Relaxed point defects in HfSnS3 (R-3)

Each is one defect in a periodic cell, named by the atoms that it adds and removes. Nearby atoms may have rearranged, and its site needn't be the most stable one. Unless it was free, the lattice is the bulk crystal's, which may come from another functional.

One S vacancy (Hf14S41Sn14), relaxed in HSE06+D3(BJ):
69
Lattice="3.2685 9.4355 -6.3291 -6.5371 7.5484 6.3291 6.5371 18.8709 6.3291" pbc="T T T"
Hf 3.175 9.471 -3.432
S 2.008 15.277 -1.779
S 2.202 11.069 -1.716
S -0.762 13.298 -1.743
S 5.305 16.571 -1.553
S 5.274 20.927 -1.642
Sn 0.169 7.575 -0.471
Sn 3.249 13.207 -0.439
Sn 6.477 18.805 -0.4
Sn 0.021 15.112 0.433
Sn 3.35 21.061 0.431
Sn -0.007 3.804 0.459
S -1.823 7.273 1.562
S -1.97 11.623 1.607
S -2.386 15.051 1.647
S 1.194 17.24 1.64
S -2.031 18.636 1.632
S 4.528 23.12 1.645
S 1.247 5.893 1.728
S 1.123 9.365 1.725
S 1.338 13.088 1.742
S 0.796 20.66 1.734
S 7.928 24.361 1.702
S 3.779 26.413 1.714
S 4.477 18.739 1.782
S 7.551 28.364 1.829
S 4.171 15.054 1.864
S 1.17 24.283 1.957
Hf -3.208 5.629 2.929
Hf 0.076 11.363 2.983
Hf 6.567 22.708 2.992
Hf 3.229 17.002 3.085
Hf -0.052 18.824 3.184
Hf -0.034 22.503 3.178
Hf 3.235 28.315 3.172
Hf 0.093 7.509 3.299
Hf -3.103 13.171 3.275
Hf 3.258 24.541 3.341
Hf 6.459 18.899 3.371
Hf 6.57 30.149 3.389
Hf 3.229 13.315 3.478
S -4.378 7.308 4.516
S -0.798 9.502 4.51
S -4.491 11.6 4.611
S -0.997 13.034 4.551
S 2.185 15.201 4.62
S 5.717 20.911 4.646
S 5.426 24.358 4.61
S -3.556 15.238 4.7
S 1.861 18.459 4.727
S -0.867 20.615 4.698
S 2.073 22.712 4.658
S 5.128 17.321 4.778
S 2.447 26.463 4.772
S 5.258 28.504 4.775
S 2.057 29.945 4.791
Sn -0.946 16.07 4.995
Sn -3.195 9.454 5.731
Sn 3.25 20.62 5.863
Sn 3.252 32.188 5.869
Sn 2.889 16.737 6.807
Sn 3.252 28.29 6.868
Sn 0.033 22.583 6.953
Sn -2.955 16.959 7.111
S 4.076 22.479 7.977
S 0.742 28.235 8.043
S 1.114 24.768 8.096
S -2.149 19.201 8.2
S 1.283 20.506 8.151
